Relaxed structures from a DFT study of Mo on Ga's site in GaAlAs2 (P-4m2)

They can include metastable forms and reference structures, such as a clean host or a free molecule. Learned potentials proposed many of the starting structures, and made any amorphous part.

A periodic cell (Al12As24Ga11Mo, charge +3), relaxed in r2SCAN:
48
Lattice="-4.0142 -8.0284 -5.6691 4.0142 -8.0284 5.6691 -8.0284 4.0142 5.6691" pbc="T T T"
Mo -4.03 -8.01 -5.635
Al -6.063 -6.046 -2.815
As -2.026 -12.023 -1.417
As -6.009 -8.036 -1.418
As -2.015 -8.021 -1.4
As -6.023 -4.022 -1.449
As -2.034 -4.007 -1.417
Ga -4.028 -12.025 0
Ga -4.024 -8.033 0.017
Ga -4.034 -4.042 0.013
Ga -7.951 -4.039 0.068
As 0.017 -14.012 1.375
As -4.018 -10.049 1.428
As -0.007 -10.008 1.443
As -8.023 -6.059 1.421
As -4.014 -6.033 1.417
As 0.001 -6.032 1.435
As -8.012 -2 1.406
As -4.027 -2.024 1.406
As -0.005 -1.995 1.365
Al -6.036 -9.985 2.793
Al -2.022 -10.039 2.833
Al -6.006 -6.017 2.823
Al -2.015 -6.007 2.824
Al -6.019 -2.036 2.837
Al -9.985 -5.996 2.86
Al -9.976 -2.02 2.856
Al -2.073 -2.006 2.865
As -5.989 -8.026 4.236
As -2.002 -8.022 4.213
As -6.018 -4.028 4.247
As -1.994 -4.018 4.233
As -6.001 -0.017 4.238
As -6.092 -12.064 4.301
As 2.03 -8.017 4.304
Ga -8.007 -7.922 5.59
Ga -4.004 -4.008 5.641
Ga -8.016 -0.09 5.591
Ga -3.992 -8.028 5.661
Ga -0.1 -8.029 5.735
Ga -8.006 -4.006 5.656
Ga -4.004 -0.017 5.658
As -4.01 -6.01 7.059
As -0.007 -5.997 7.088
As -4.016 -2.024 7.07
Al -5.994 -6.064 8.462
Al -2.026 -6.088 8.46
Al -5.998 -1.935 8.472

A periodic cell (Al12As24Ga11Mo, charge +1, atomic moments summing to 1.7 μB), relaxed in r2SCAN:
48
Lattice="-4.0142 -8.0284 -5.6691 4.0142 -8.0284 5.6691 -8.0284 4.0142 5.6691" pbc="T T T"
Mo -4.015 -8.024 -5.637
Al -6.054 -6.022 -2.812
As -2.019 -12.039 -1.424
As -6.018 -8.032 -1.422
As -2.007 -8.027 -1.422
As -6.022 -4.009 -1.426
As -2.021 -4.011 -1.43
Ga -4.022 -12.033 0
Ga -4.012 -8.028 0.001
Ga -8.002 -4.02 0.027
Ga -4.019 -4.023 0.004
As -0.006 -13.998 1.431
As -4.007 -10.036 1.417
As -0.002 -10.022 1.426
As -8.019 -6.033 1.417
As -4.008 -6.026 1.415
As 0.002 -6.035 1.425
As -0.003 -2.058 1.424
As -8.02 -2.003 1.416
As -4.019 -2.013 1.413
Al -6.022 -10.009 2.811
Al -2.01 -10.036 2.835
Al -10.006 -6.016 2.842
Al -6.009 -6.017 2.826
Al -2.007 -6.018 2.83
Al -10.006 -2.01 2.841
Al -6.017 -2.02 2.83
Al -2.038 -2.012 2.851
As -6.018 -12.044 4.241
As -6.009 -8.023 4.233
As -2.007 -8.028 4.232
As -6.017 -4.02 4.238
As -2.006 -4.021 4.244
As -6.014 -0.013 4.232
As 1.993 -8.026 4.252
Ga -8.023 -7.979 5.624
Ga -8.027 -0.053 5.622
Ga -4.007 -8.03 5.662
Ga -0.041 -8.025 5.7
Ga -8.018 -4.013 5.655
Ga -4.013 -4.012 5.66
Ga -4.013 -0.003 5.661
As -4.016 -6.021 7.07
As -0.009 -6.007 7.091
As -4.011 -2.009 7.077
Al -2.023 -6.051 8.485
Al -6.009 -6.043 8.48
Al -6.007 -1.977 8.483

A periodic cell (Al12As24Ga11Mo, charge -1), relaxed in r2SCAN:
48
Lattice="-4.0142 -8.0284 -5.6691 4.0142 -8.0284 5.6691 -8.0284 4.0142 5.6691" pbc="T T T"
Al -6.015 -6.022 -2.83
As -2.003 -12.07 -1.433
As -6.026 -8.034 -1.424
As -1.995 -8.036 -1.441
As -6.015 -4.017 -1.423
As -1.997 -4.019 -1.434
Ga 0 -12.07 0.006
Ga -4 -8.032 -0.019
Ga -0.005 -8.043 -0.002
Ga -8.033 -4.022 -0.02
Ga -4.001 -4.014 -0.007
Ga -0.001 -4.014 0.014
Mo -0.004 -0.008 -0.002
As 0.004 -14.078 1.427
As -4 -10.042 1.393
As 0.001 -10.05 1.403
As -8.028 -6.033 1.411
As -4.01 -6.029 1.412
As -0.004 -6.039 1.405
As -8.026 -2.019 1.415
As -4.014 -2.012 1.42
As 0.001 -2 1.43
Al -6.001 -10.051 2.815
Al -2.001 -10.048 2.824
Al -10.033 -6.05 2.834
Al -6.025 -6.035 2.823
Al -2.002 -6.039 2.829
Al -10.031 -2.002 2.83
Al -6.022 -2.017 2.828
Al -2.002 -2.026 2.843
As -6.032 -12.059 4.225
As 2.016 -8.052 4.23
As -6.032 -8.042 4.222
As -2.017 -8.047 4.239
As -6.024 -4.028 4.236
As -2.017 -4.038 4.247
As -6.029 -0.014 4.232
Ga 0.007 -8.043 5.648
Ga -4.028 -8.048 5.654
Ga -4.019 -4.031 5.674
Ga 0.006 -4.035 5.657
Ga -4.022 -0.012 5.659
As -4.019 -6.047 7.077
As 0.009 -6.04 7.077
As -4.016 -2.015 7.082
Al -6.03 -6.044 8.486
Al -1.994 -6.037 8.486
Al -6.031 -2.026 8.488

A periodic cell (Al12As24Ga11Mo, charge -1, atomic moments summing to 1.5 μB), relaxed in r2SCAN:
48
Lattice="-4.0142 -8.0284 -5.6691 4.0142 -8.0284 5.6691 -8.0284 4.0142 5.6691" pbc="T T T"
Al -2.002 -10.047 -2.792
Al -6.016 -6.013 -2.803
Al -1.994 -6.004 -2.796
As -1.99 -12.074 -1.423
As -6.029 -8.022 -1.405
As -1.993 -8.022 -1.413
As -6.019 -3.997 -1.41
As -1.994 -3.982 -1.422
Ga 0.006 -12.098 0.034
Ga -4.003 -8.022 -0.001
Ga 0.004 -8.026 0.01
Ga -8.057 -4.004 -0.02
Ga -4.001 -3.996 0.005
Ga 0.001 -3.963 0.035
As -4.001 -10.036 1.401
As 0 -10.046 1.394
As -8.046 -6.015 1.422
As -4.018 -6.015 1.419
As -0.009 -6.013 1.396
As -8.04 -2.005 1.423
As -4.007 -1.996 1.43
As 0.012 -14.093 1.491
As 0.005 -1.968 1.491
Al -6.016 -10.034 2.794
Al -1.996 -10.037 2.827
Al -6.035 -6.028 2.828
Al -2.003 -6.028 2.827
Al -6.026 -1.995 2.828
Al -2.008 -2.007 2.869
As -6.035 -12.044 4.178
As -6.035 -8.042 4.223
As -2.008 -8.035 4.235
As 2.014 -8.036 4.175
As -6.031 -4.013 4.229
As -2.01 -4.033 4.249
As -6.035 0.012 4.233
Ga -4.023 -8.043 5.646
Ga 0.027 -8.035 5.642
Mo 4.006 -8.03 5.662
Ga -4.022 -4.024 5.658
Ga 0.013 -4.029 5.663
Ga -4.032 0.01 5.666
As -4.017 -6.036 7.062
As 0.022 -6.035 7.084
As -4.022 -2.008 7.065
Al -6.025 -6.03 8.465
Al -1.999 -6.029 8.465
Al -6.03 -2.007 8.47

A periodic cell (Al12As24Ga11Mo, charge -3), relaxed in r2SCAN:
48
Lattice="-4.0142 -8.0284 -5.6691 4.0142 -8.0284 5.6691 -8.0284 4.0142 5.6691" pbc="T T T"
Al -2.003 -10.068 -2.811
Al -5.94 -6.017 -2.829
Al -2.005 -5.998 -2.817
As -1.997 -12.104 -1.435
As -6.01 -8.025 -1.413
As -1.965 -8.031 -1.442
As -5.996 -4.015 -1.417
As -1.987 -3.983 -1.426
Ga -8.085 -4.014 -0.056
Ga -0.007 -12.178 0.036
Ga -8.023 -8.022 -0.012
Ga -3.971 -8.039 -0.003
Ga 0.009 -8.041 0.021
Ga -3.996 -3.992 0.006
Ga -0.001 -3.901 0.056
As -0.004 -10.101 1.338
As -0.012 -5.988 1.349
As 0.05 -14.201 1.415
As -3.996 -10.056 1.415
As -8.027 -6.022 1.422
As -3.999 -6.017 1.423
As -8.026 -2.02 1.426
As 0.047 -1.877 1.439
As -3.989 -2.017 1.459
Al -6.008 -10.119 2.843
Al -1.962 -10.059 2.821
Al -6.023 -6.05 2.828
Al -1.972 -6.039 2.833
Al -6.019 -1.998 2.838
Al -1.935 -2.024 2.857
As 1.846 -8.055 4.031
As -6.041 -8.07 4.215
As -1.995 -8.054 4.249
As -6.021 -4.028 4.231
As -6.031 0.007 4.241
As -6.171 -12.062 4.321
As -1.987 -4.045 4.261
Ga -4.023 -8.059 5.641
Mo 3.77 -8.045 5.555
Ga 0.049 -8.036 5.693
Ga 0.028 -4.057 5.691
Ga -4.007 -4.037 5.664
As -4.005 -6.055 7.064
As 0.021 -6.037 7.132
As -4.005 -2.011 7.061
Al -6.039 -6.07 8.432
Al -6.041 -2.005 8.437
Al -2 -5.981 8.529

A periodic cell (Al12As24Ga11Mo, charge -3, atomic moments summing to 1.2 μB), relaxed in r2SCAN:
48
Lattice="-4.0142 -8.0284 -5.6691 4.0142 -8.0284 5.6691 -8.0284 4.0142 5.6691" pbc="T T T"
Al -2.012 -10.074 -2.822
Al -5.982 -6.011 -2.844
Al -2.013 -5.999 -2.823
As -1.998 -12.096 -1.436
As -6.027 -8.019 -1.424
As -1.984 -8.032 -1.445
As -5.982 -3.997 -1.428
As -1.958 -3.993 -1.428
Ga -3.993 -8.031 -0.021
Ga -0.012 -8.042 0.011
Ga -8.019 -4.014 -0.039
Ga -3.971 -3.994 -0.012
Ga -0.015 -12.148 0.053
Ga 0.022 -3.938 0.073
As 0.024 -14.171 1.441
As -4.005 -10.052 1.376
As -0.008 -10.069 1.375
As -8.032 -6.025 1.415
As -4.012 -6.021 1.406
As -0.014 -6.021 1.385
As -8.033 -2.021 1.424
As -4.005 -2.006 1.429
As 0.03 -1.905 1.449
Al -5.991 -10.085 2.825
Al -2.001 -10.041 2.814
Al 1.98 -10.043 2.813
Al -6.028 -6.052 2.826
Al 1.977 -6.066 2.818
Al -2.006 -6.042 2.827
Al -6.021 -2.001 2.831
Al -1.967 -2.005 2.834
As -6.015 -12.06 4.24
As -6.056 -8.059 4.223
As 1.94 -8.059 4.198
As -2.061 -8.046 4.232
As -6.031 -4.029 4.23
As -2.016 -4.036 4.237
As -6.024 -0.003 4.242
Ga -0.01 -8.056 5.636
Ga -4.054 -8.047 5.656
Ga 0.015 -4.065 5.657
Ga -4.014 -4.042 5.666
Ga -4.013 -0.015 5.669
As 0.018 -6.06 7.08
As -4.021 -6.045 7.091
As -4.019 -2.028 7.087
Al -1.977 -6.011 8.501
Mo -4.061 -4.026 11.26

A periodic cell (Al12As24Ga11Mo, charge -2, atomic moments summing to 0.6 μB), relaxed in r2SCAN:
48
Lattice="-4.0142 -8.0284 -5.6691 4.0142 -8.0284 5.6691 -8.0284 4.0142 5.6691" pbc="T T T"
Al -2.013 -10.061 -2.807
Al -6.004 -6.015 -2.816
Al -2.009 -5.995 -2.813
As -1.99 -12.087 -1.436
As -6.029 -8.025 -1.417
As -1.988 -8.023 -1.432
As -6.022 -3.999 -1.412
As -1.994 -3.985 -1.426
Ga 0.005 -12.108 0.031
Ga -3.996 -8.03 -0.014
Ga -0.003 -8.03 0.007
Ga -8.072 -4.01 -0.035
Ga -4 -3.998 0.002
Ga -0.002 -3.957 0.042
Mo 0.001 -0.002 0.005
As 0.002 -10.053 1.383
As -4 -10.047 1.383
As -8.044 -6.021 1.417
As -4.014 -6.023 1.412
As -0.004 -6.017 1.39
As -8.041 -2.015 1.42
As -4.006 -1.999 1.427
As 0.01 -14.104 1.468
As 0.006 -1.954 1.469
Al -6.005 -10.062 2.798
Al -1.997 -10.044 2.817
Al -6.034 -6.037 2.821
Al -1.998 -6.039 2.824
Al -6.026 -1.999 2.823
Al -1.991 -2.017 2.856
As -6.058 -12.053 4.196
As -6.036 -8.051 4.213
As -2.007 -8.047 4.232
As 2.045 -8.05 4.205
As -6.031 -4.02 4.226
As -2.012 -4.043 4.246
As -6.039 0.005 4.228
Ga -4.025 -8.05 5.644
Ga 0.047 -8.045 5.629
Ga 0.017 -4.052 5.657
Ga -4.022 -4.038 5.66
Ga -4.028 -0.001 5.658
As 0.023 -6.052 7.079
As -4.019 -6.046 7.066
As -4.021 -2.015 7.063
Al -6.031 -6.021 8.472
Al -1.99 -6.02 8.472
Al -6.032 -2.04 8.476

A periodic cell (Al12As24Ga11Mo, charge -2, atomic moments summing to 2.2 μB), relaxed in r2SCAN:
48
Lattice="-4.0142 -8.0284 -5.6691 4.0142 -8.0284 5.6691 -8.0284 4.0142 5.6691" pbc="T T T"
Al -2.007 -10.065 -2.808
Al -5.995 -6.022 -2.831
Al -2.006 -6.013 -2.812
As -1.995 -12.09 -1.432
As -6.026 -8.03 -1.416
As -1.983 -8.035 -1.428
As -5.972 -4.004 -1.426
As -1.959 -3.992 -1.431
Ga -3.995 -8.03 -0.016
Ga -0.007 -8.045 0.018
Ga -7.994 -4.02 -0.024
Ga -3.967 -4.003 -0.012
Ga -0.012 -12.15 0.056
Ga 0.022 -3.944 0.062
As -0.01 -10.071 1.382
As -4.005 -10.045 1.384
As -8.034 -6.03 1.42
As -4.018 -6.023 1.411
As -0.017 -6.021 1.383
As -8.033 -2.02 1.424
As -4.007 -2.009 1.426
As 0.015 -14.173 1.466
As 0.024 -1.92 1.468
Al -6.001 -10.065 2.811
Al -2.001 -10.042 2.819
Al 1.983 -10.043 2.807
Al -6.032 -6.047 2.833
Al -2.009 -6.04 2.823
Al 1.973 -6.047 2.811
Al -6.022 -2.005 2.831
Al -1.982 -2.007 2.839
As -5.937 -12.058 4.195
As -6.054 -8.059 4.227
As -2.064 -8.042 4.232
As 1.899 -8.048 4.172
As -6.035 -4.025 4.234
As -2.018 -4.035 4.236
As -6.023 -0.001 4.237
Ga -0.031 -8.052 5.637
Ga -4.054 -8.048 5.657
Ga -4.02 -4.038 5.663
Ga 0.008 -4.049 5.654
Ga -4.02 -0.012 5.669
As 0.02 -6.054 7.075
As -4.018 -6.041 7.086
As -4.022 -2.027 7.084
Al -1.981 -6.025 8.483
Mo -4.038 -4.033 11.228

A periodic cell (Al12As24Ga11Mo, atomic moments summing to 0.9 μB), relaxed in r2SCAN:
48
Lattice="-4.0142 -8.0284 -5.6691 4.0142 -8.0284 5.6691 -8.0284 4.0142 5.6691" pbc="T T T"
Al -6.024 -6.022 -2.829
As -2.002 -12.046 -1.434
As -6.016 -8.028 -1.425
As -1.996 -8.026 -1.432
As -6 -4.01 -1.435
As -1.997 -4.009 -1.444
Ga -4.001 -8.027 -0.011
Ga -8.002 -4.019 -0.011
Ga -3.997 -4.01 -0.009
As 0.006 -14.049 1.417
As -4 -10.036 1.405
As 0.005 -10.026 1.41
As -8.018 -6.025 1.412
As -4.004 -6.021 1.407
As 0.002 -6.032 1.408
As -8.018 -2.011 1.408
As -4.01 -2.006 1.412
As 0.007 -2.014 1.413
Al -6.012 -10.023 2.809
Al -1.998 -10.034 2.826
Al -10.015 -6.022 2.834
Al -6.012 -6.021 2.82
Al -2.001 -6.024 2.824
Al -10.012 -2.006 2.83
Al -6.015 -2.012 2.822
Al -2.012 -2.006 2.837
As -6.01 -12.045 4.231
As -6.017 -8.027 4.222
As -2.014 -8.03 4.233
As 1.997 -8.031 4.234
As -6.016 -4.016 4.23
As -2.002 -4.019 4.232
As -6.012 -0.007 4.223
Ga -8.017 -8.018 5.656
Ga -4.016 -8.036 5.655
Ga -0.018 -8.028 5.668
Ga -8.018 -4.014 5.658
Ga -4.008 -4.013 5.655
Ga 0.006 -4.014 5.657
Ga -8.017 -0.017 5.651
Ga -4.013 0.001 5.658
As -4.012 -6.024 7.066
As 0.005 -6.017 7.082
As -4.011 -2.008 7.074
Al -6.013 -6.035 8.477
Al -2.005 -6.037 8.48
Al -6.017 -1.992 8.48
Mo -4.012 -4.015 11.329

A periodic cell (Al12As24Ga11Mo, atomic moments summing to 2.4 μB), relaxed in r2SCAN:
48
Lattice="-4.0142 -8.0284 -5.6691 4.0142 -8.0284 5.6691 -8.0284 4.0142 5.6691" pbc="T T T"
Mo -4.007 -8.022 -5.636
Al -1.987 -10.045 -2.787
Al -6.042 -6.008 -2.787
Al -1.983 -6 -2.789
As -1.995 -12.071 -1.419
As -6.027 -8.025 -1.407
As -1.995 -8.021 -1.411
As -6.048 -3.994 -1.402
As -2.018 -3.981 -1.41
Ga -4.006 -8.021 -0.001
Ga -8.067 -4.01 0.011
Ga -4.027 -4.004 0.013
Ga -0.005 -3.983 -0.006
As -3.997 -10.035 1.398
As 0.001 -10.048 1.402
As -8.044 -6.024 1.424
As -4.014 -6.019 1.42
As -0.005 -6.007 1.402
As -8.04 -2 1.422
As -4.01 -1.999 1.427
As 0.002 -14.02 1.518
As -0.002 -2.027 1.515
Al -6.015 -10.025 2.777
Al -2.001 -10.042 2.826
Al -6.027 -6.023 2.824
Al -2.003 -6.022 2.828
Al -6.027 -2.002 2.826
Al -2.031 -2.017 2.882
As -6.026 -12.046 4.158
As -6.019 -8.043 4.217
As -1.988 -8.036 4.226
As 2.022 -8.033 4.171
As -6.025 -4.014 4.23
As -6.033 0.009 4.229
As -2.011 -4.036 4.257
Ga -4.007 -8.045 5.638
Ga -8.014 -8.054 5.661
Ga 0.029 -8.037 5.655
Ga -8.018 -4.01 5.668
Ga -4.022 -4.027 5.659
Ga 0.009 -4.024 5.665
Ga -4.029 0.007 5.661
As -4.016 -6.043 7.054
As 0.021 -6.033 7.078
As -4.019 -2.008 7.057
Al -2.004 -6.043 8.449
Al -6.016 -6.04 8.458
Al -6.018 -1.993 8.461

A periodic cell (Al12As24Ga11Mo, charge +2, atomic moments summing to 1 μB), relaxed in r2SCAN:
48
Lattice="-4.0142 -8.0284 -5.6691 4.0142 -8.0284 5.6691 -8.0284 4.0142 5.6691" pbc="T T T"
Mo -4.031 -8.015 -5.64
Al -6.05 -6.036 -2.81
As -2.025 -12.036 -1.428
As -6.012 -8.036 -1.416
As -2.011 -8.026 -1.407
As -6.014 -4.019 -1.433
As -2.018 -4.005 -1.434
Ga -4.021 -12.03 0
Ga -4.019 -8.03 0.014
Ga -7.974 -4.033 0.047
Ga -4.016 -4.031 -0.002
As 0.011 -13.996 1.382
As -4.012 -10.046 1.43
As -0.003 -10.015 1.433
As -8.021 -6.047 1.424
As -4.008 -6.027 1.416
As 0 -6.035 1.428
As -8.017 -2.003 1.411
As -4.019 -2.021 1.411
As -0.002 -2.035 1.374
Al -6.036 -10.005 2.801
Al -2.011 -10.039 2.84
Al -6.006 -6.012 2.823
Al -2.009 -6.017 2.83
Al -9.994 -2.019 2.849
Al -6.017 -2.028 2.833
Al -10.001 -6.002 2.851
Al -2.05 -2.006 2.859
As -6.006 -8.026 4.229
As -2.013 -8.028 4.23
As -6.02 -4.022 4.246
As -1.995 -4.018 4.236
As -6.008 -0.013 4.231
As -6.036 -12.052 4.305
As 1.987 -8.027 4.295
Ga -8.02 -7.945 5.601
Ga -4.008 -4.008 5.644
Ga -8.022 -0.067 5.607
Ga -4.009 -8.03 5.657
Ga -0.075 -8.025 5.721
Ga -8.015 -4.01 5.66
Ga -4.012 -0.008 5.661
As -4.011 -6.014 7.058
As -0.007 -5.997 7.1
As -4.014 -2.018 7.069
Al -2.028 -6.062 8.473
Al -5.998 -6.046 8.463
Al -6.003 -1.965 8.473

A periodic cell (Al12As24Ga11Mo, charge -2, atomic moments summing to 2.4 μB), relaxed in r2SCAN:
48
Lattice="-4.0142 -8.0284 -5.6691 4.0142 -8.0284 5.6691 -8.0284 4.0142 5.6691" pbc="T T T"
Al -2.032 -10.062 -2.83
Al -6.037 -5.951 -2.777
Al -2.03 -6.004 -2.828
As -2.054 -12.094 -1.467
As -2.06 -3.978 -1.45
As -6.04 -8.033 -1.438
As -2.041 -8.038 -1.44
As -6.05 -3.971 -1.366
Ga -0.038 -12.101 -0.047
Ga -4.047 -8.04 0.014
Ga -0.041 -8.049 -0.003
Ga -8.11 -4.003 -0.018
Ga -4.039 -4 0.028
Ga -0.051 -3.976 -0.027
As -0.087 -5.995 1.35
As -4.034 -10.063 1.416
As -0.088 -10.099 1.353
As -8.063 -6.027 1.404
As -4.029 -6.028 1.425
As -8.068 -1.999 1.411
As -0.035 -14.034 1.476
As -4.019 -2.079 1.517
As -0.037 -2.029 1.479
Al -6.051 -10.09 2.825
Al -6.055 -6.042 2.815
Al -6.066 -2.011 2.831
Al -2.037 -9.982 2.877
Al -2.031 -6.123 2.886
Al -2.021 -2.092 2.906
As 1.773 -8.036 3.898
As -6.045 -8.058 4.207
As -6.069 -4.031 4.235
As -6.055 0.006 4.23
As -6.161 -12.052 4.294
As -1.843 -8.059 4.338
As -2.025 -4.09 4.288
Ga -3.954 -8.064 5.547
Ga -4.026 -0.004 5.642
Mo 3.616 -8.031 5.663
Ga -4.054 -4.051 5.669
Ga -0.01 -4.062 5.691
Ga 1.058 -8.051 6.314
As -4.042 -6.084 7.039
As -4.031 -2.01 7.044
As -0.009 -5.989 7.173
Al -6.077 -6.073 8.367
Al -6.08 -1.981 8.365
Al -2.055 -5.993 8.505

A periodic cell (Al12As24Ga11Mo, charge -2, atomic moments summing to 0.9 μB), relaxed in r2SCAN:
48
Lattice="-4.0142 -8.0284 -5.6691 4.0142 -8.0284 5.6691 -8.0284 4.0142 5.6691" pbc="T T T"
Al -2.064 -10.068 -2.865
Al -2.056 -5.997 -2.869
Al -6.072 -5.923 -2.768
As -2.068 -12.077 -1.459
As -6.051 -8.036 -1.463
As -2.063 -8.033 -1.469
As -2.065 -3.999 -1.448
As -6.063 -3.94 -1.371
Ga -0.041 -12.059 -0.055
Ga -4.063 -8.042 -0.007
Ga -0.06 -8.048 -0.018
Ga -8.106 -3.988 -0.016
Ga -4.05 -3.982 0.024
Ga -0.051 -4.023 -0.035
As -0.093 -13.999 1.449
As -4.044 -10.066 1.394
As -0.091 -10.071 1.378
As -8.074 -6.02 1.398
As -4.039 -6.018 1.402
As -0.09 -6.026 1.381
As -8.075 -1.983 1.398
As -0.098 -2.071 1.453
As -4.028 -2.04 1.479
Al -6.047 -10.086 2.821
Al -6.056 -6.044 2.808
Al -6.061 -2.008 2.816
Al -2.069 -9.949 2.875
Al -2.065 -6.155 2.887
Al -2.063 -2.126 2.91
As 1.932 -8.041 4.007
As -6.05 -8.059 4.21
As -6.075 -4.031 4.228
As -6.056 0 4.229
As -6.145 -12.054 4.284
As -1.839 -8.06 4.345
As -2.055 -4.122 4.287
Ga -3.943 -8.056 5.532
Ga -4.022 -0.005 5.641
Mo 3.751 -8.032 5.73
Ga -4.067 -4.068 5.68
Ga -0.035 -4.072 5.687
Ga 1.261 -8.039 6.409
As -4.042 -6.102 7.048
As -4.04 -2.012 7.046
As -0.012 -6.015 7.138
Al -6.07 -6.064 8.398
Al -6.074 -1.996 8.401
Al -2.037 -6.003 8.499

A periodic cell (Al12As24Ga11Mo, charge -2, atomic moments summing to 3.5 μB), relaxed in r2SCAN:
48
Lattice="-4.0142 -8.0284 -5.6691 4.0142 -8.0284 5.6691 -8.0284 4.0142 5.6691" pbc="T T T"
Al -2.042 -10.081 -2.826
Al -6.023 -6.006 -2.84
Al -2.039 -5.996 -2.821
As -2.016 -8.036 -1.454
As -2.026 -12.087 -1.416
As -6.041 -8.037 -1.438
As -6.001 -4.003 -1.41
As -1.985 -4.002 -1.405
Ga -0.049 -12.062 0.032
Ga -4.014 -8.029 -0.026
Ga -0.036 -8.045 0
Mo -12.027 -4.022 -0.005
Ga -8.009 -4.015 -0.011
Ga -3.995 -4.002 -0.003
Ga -0.009 -4.027 0.044
As -4.032 -10.034 1.387
As -0.041 -10.038 1.406
As -0.036 -6.056 1.414
As -8.05 -6.032 1.425
As -4.039 -6.025 1.411
As -8.053 -2.018 1.438
As -4.032 -2.004 1.424
As -0.008 -13.983 1.485
As -0.014 -2.096 1.483
Al -6.016 -10.064 2.844
Al -2.039 -10.043 2.827
Al 1.955 -10.035 2.839
Al -6.047 -6.042 2.839
Al -2.038 -6.043 2.836
Al -6.036 -2.008 2.838
Al -2.011 -2.04 2.837
Al 1.96 -6.075 2.85
As -5.923 -12.053 4.198
As 1.923 -8.063 4.208
As -2.089 -8.046 4.243
As -6.049 -4.026 4.247
As -6.072 -8.045 4.25
As -2.053 -4.046 4.261
As -6.039 -0.009 4.256
Ga -0.038 -8.047 5.615
Ga -4.072 -8.04 5.68
Ga -4.045 -4.04 5.696
Ga -0.021 -4.045 5.668
Ga -4.025 -0.023 5.677
As -0.009 -6.062 7.073
As -4.042 -6.044 7.118
As -4.037 -2.027 7.114
Al -1.998 -6.018 8.513

A periodic cell (Al12As24Ga11Mo, charge -3, atomic moments summing to 1.5 μB), relaxed in r2SCAN:
48
Lattice="-4.0142 -8.0284 -5.6691 4.0142 -8.0284 5.6691 -8.0284 4.0142 5.6691" pbc="T T T"
Al -2.051 -10.073 -2.841
Al -2.053 -5.987 -2.842
Al -6.031 -5.935 -2.785
As -2.051 -12.102 -1.469
As -2.043 -8.032 -1.455
As -6.052 -8.025 -1.448
As -6.058 -3.965 -1.36
As -2.063 -3.973 -1.445
Ga -0.041 -12.123 -0.039
Ga -4.05 -8.039 -0.002
Ga -0.053 -8.05 0
Ga -8.127 -3.995 -0.023
Ga -4.042 -3.978 0.035
Ga -0.057 -3.961 -0.013
As -0.089 -10.106 1.345
As -0.086 -5.993 1.348
As -4.035 -10.063 1.401
As -8.066 -6.023 1.408
As -4.031 -6.022 1.417
As -8.071 -1.997 1.42
As -0.046 -14.063 1.454
As -4.029 -2.058 1.52
As -0.046 -2.006 1.468
Al -6.041 -10.108 2.833
Al -6.056 -6.049 2.815
Al -6.066 -2.013 2.84
Al -2.041 -9.986 2.869
Al -2.031 -6.122 2.881
Al -2.019 -2.097 2.901
As 1.796 -8.04 3.904
As -6.047 -8.066 4.208
As -6.073 -4.039 4.241
As -6.062 0.009 4.234
As -6.191 -12.048 4.317
As -1.841 -8.062 4.326
As -2.029 -4.093 4.291
Ga -3.947 -8.065 5.548
Ga -4.027 0.001 5.64
Mo 3.624 -8.036 5.654
Ga -4.054 -4.058 5.676
Ga -0.006 -4.079 5.694
Ga 1.173 -8.052 6.344
As -4.037 -6.09 7.048
As -4.028 -2.007 7.043
As -0.012 -6.005 7.168
Al -6.082 -6.067 8.372
Al -6.076 -1.996 8.369
Al -2.039 -5.973 8.521

A periodic cell (Al12As24Ga11Mo, charge -3), relaxed in r2SCAN:
48
Lattice="-4.0142 -8.0284 -5.6691 4.0142 -8.0284 5.6691 -8.0284 4.0142 5.6691" pbc="T T T"
Al -2.055 -5.987 -2.854
Al -2.07 -10.074 -2.846
Al -6.051 -5.931 -2.762
As -2.054 -12.096 -1.458
As -2.051 -8.029 -1.462
As -6.05 -8.033 -1.446
As -2.049 -3.982 -1.447
As -6.063 -3.938 -1.369
Ga -0.051 -12.113 0
Ga -4.051 -8.036 -0.004
Ga -0.06 -8.05 0.003
Ga -8.129 -3.989 -0.029
Ga -4.04 -3.972 0.025
Ga -0.05 -3.967 0.015
As -4.034 -10.063 1.386
As -0.086 -10.085 1.367
As -8.085 -6.02 1.401
As -4.038 -6.014 1.409
As -0.088 -6.014 1.366
As -8.08 -1.981 1.397
As -0.078 -14.089 1.465
As -4.019 -2.032 1.485
As -0.086 -1.98 1.466
Al -6.041 -10.081 2.805
Al -6.065 -6.048 2.81
Al -6.059 -2.004 2.813
Al -2.057 -9.948 2.874
Al -2.052 -6.163 2.886
Al -2.044 -2.116 2.914
As 1.835 -8.046 3.993
As -6.162 -12.056 4.244
As -6.08 -8.063 4.207
As -6.08 -4.03 4.227
As -6.067 0.004 4.227
As -2.046 -4.124 4.281
As -1.861 -8.064 4.359
Ga -3.972 -8.054 5.521
Ga -4.033 -0.003 5.638
Mo 3.772 -8.033 5.683
Ga -4.063 -4.069 5.672
Ga -0.022 -4.081 5.683
Ga 1.297 -8.038 6.382
As -4.046 -6.101 7.044
As -4.046 -2.013 7.04
As 0.008 -6.024 7.136
Al -6.074 -6.048 8.401
Al -6.08 -2.018 8.403
Al -2.026 -6.011 8.48
